Relaxed surfaces of Ni2Pd5O12 (P2/m)

Miller indices refer to the conventional cell with roughly a = 5.3 Å, b = 9.1 Å, c = 4.9 Å, beta = 112.3°. A slab's termination, or an adsorbate's site, needn't be the most stable one. Unless it was free, the lattice is the bulk crystal's, which may come from another functional.

A (13-3) slab (16 Ni, 96 O and 40 Pd atoms, net moment 0.1 μB), relaxed in r2SCAN+U:
152
Lattice="10.3638 0 0 0.3678 14.7051 0 0 0 27.2759" pbc="T T F"
O 6.873 13.465 7.395
O 9.943 4.174 7.669
O 4.788 11.33 7.688
O 1.069 6.646 7.932
O 2.853 9.07 7.916
O 7.667 2.979 8.401
O 8.028 10.921 8.536
Pd 6.354 12.027 8.501
Ni 8.096 14.331 8.493
Pd 9.439 2.534 8.639
Ni 8.134 7.05 8.627
O 9.795 13.354 8.636
O 0.736 1.246 8.706
O 4.341 6.06 8.729
O 6.612 8.236 8.657
O 2.578 3.659 8.81
Pd 0.848 4.979 8.835
Pd 2.55 7.443 8.925
Pd 4.3 9.879 8.867
O 8.675 0.919 9.637
Pd 5.53 7.107 9.943
Ni 7.341 9.48 9.886
O 5.859 10.64 9.939
Pd 9.082 11.961 9.866
O 7.414 13.02 9.935
Pd 0.387 14.514 9.941
Ni 7.042 2.177 9.999
Pd 1.86 2.255 10.035
O 0.253 3.383 9.988
O 7.243 5.938 9.977
O 3.983 8.317 10.046
O 8.871 8.301 10.011
O 0.352 10.779 10.05
O 3.478 1.04 10.132
Pd 3.679 4.711 10.068
O 2.11 5.895 10.129
O 2.052 13.336 10.109
O 5.327 3.394 10.156
O 8.245 10.628 11.134
O 10.071 13.089 11.209
O 1.119 0.874 11.297
O 4.805 5.877 11.333
O 2.924 3.338 11.359
Ni 6.32 4.571 11.437
Pd 8.169 7.001 11.416
O 6.517 8.079 11.388
Pd 9.934 9.469 11.368
Pd 1.333 11.943 11.374
Ni 6.547 11.9 11.438
Pd 3.105 14.407 11.437
O 6.203 1.055 11.464
Pd 4.508 2.137 11.458
O 2.952 10.748 11.539
O 7.886 3.329 11.575
O 9.773 5.803 11.569
O 1.184 8.298 11.554
O 4.769 13.139 11.569
O 7.35 5.763 12.708
O 9.179 8.154 12.703
O 0.579 10.583 12.671
O 2.332 13.048 12.712
O 3.796 0.835 12.792
Pd 7.157 2.052 12.919
O 5.475 3.121 12.902
Pd 8.949 4.501 12.887
Pd 0.415 6.957 12.875
Ni 5.585 6.992 12.891
Pd 2.214 9.422 12.88
O 5.654 10.804 12.939
Pd 3.958 11.871 12.871
Ni 5.736 14.301 12.89
O 7.318 13.063 13.05
O 8.771 0.859 13.094
O 0.189 3.319 13.103
O 2.006 5.758 13.066
O 3.835 8.194 13.086
O 6.341 0.765 14.194
O 8.169 3.204 14.217
O 9.987 5.645 14.181
O 1.407 8.106 14.184
O 3.226 10.596 14.214
O 4.893 12.861 14.329
Ni 4.589 1.966 14.407
Pd 9.761 2.001 14.41
Pd 1.229 4.457 14.399
O 4.699 5.841 14.381
Pd 3.017 6.909 14.364
Ni 4.811 9.366 14.388
Pd 6.59 11.792 14.401
Pd 8.338 14.241 14.394
O 6.379 8.121 14.482
O 0.997 0.809 14.584
O 2.831 3.204 14.577
O 8.215 10.614 14.555
O 9.969 13.075 14.602
O 8.984 0.663 15.721
O 0.396 3.164 15.716
O 2.286 5.639 15.711
O 5.788 10.514 15.698
O 7.599 12.915 15.73
Pd 5.666 6.827 15.822
O 3.972 7.91 15.815
Pd 7.444 9.256 15.832
Ni 3.997 11.776 15.838
O 3.656 0.891 15.929
Pd 2 1.964 15.878
O 5.369 3.102 15.943
Ni 3.847 4.388 15.852
O 7.247 5.626 15.916
Pd 9.217 11.72 15.898
Pd 0.617 14.193 15.916
O 9.058 8.075 15.974
O 0.469 10.564 16.064
O 2.259 13 16.106
O 4.845 5.577 17.129
O 6.701 7.924 17.145
O 8.055 3.067 17.154
Pd 6.487 4.261 17.217
Pd 8.31 6.702 17.241
O 8.493 10.322 17.162
O 10.199 12.875 17.226
O 1.245 0.71 17.258
O 6.18 0.662 17.274
O 2.917 3.034 17.317
O 9.912 5.564 17.266
Ni 3.139 6.796 17.282
Pd 10.154 9.15 17.332
O 3.135 10.618 17.328
O 4.797 12.912 17.316
Pd 4.635 1.885 17.366
Pd 1.474 11.692 17.4
Ni 3.264 14.166 17.422
O 1.495 8.033 17.64
Pd 7.614 1.507 18.362
Pd 9.375 3.952 18.377
Pd 6.252 13.755 18.423
O 7.575 5.322 18.477
O 5.815 2.954 18.564
Pd 0.732 6.437 18.638
O 9.439 7.708 18.569
O 0.748 10.298 18.643
O 3.618 0.808 18.708
Ni 2.054 1.862 18.667
O 2.562 12.71 18.72
Ni 2.436 9.33 18.789
Pd 4.228 11.589 18.753
O 2.512 6.014 18.888
O 9.101 2.296 19.314
O 7.653 14.596 19.393
O 0.254 4.784 19.572
O 5.784 12.28 19.59
O 3.661 10.176 19.888
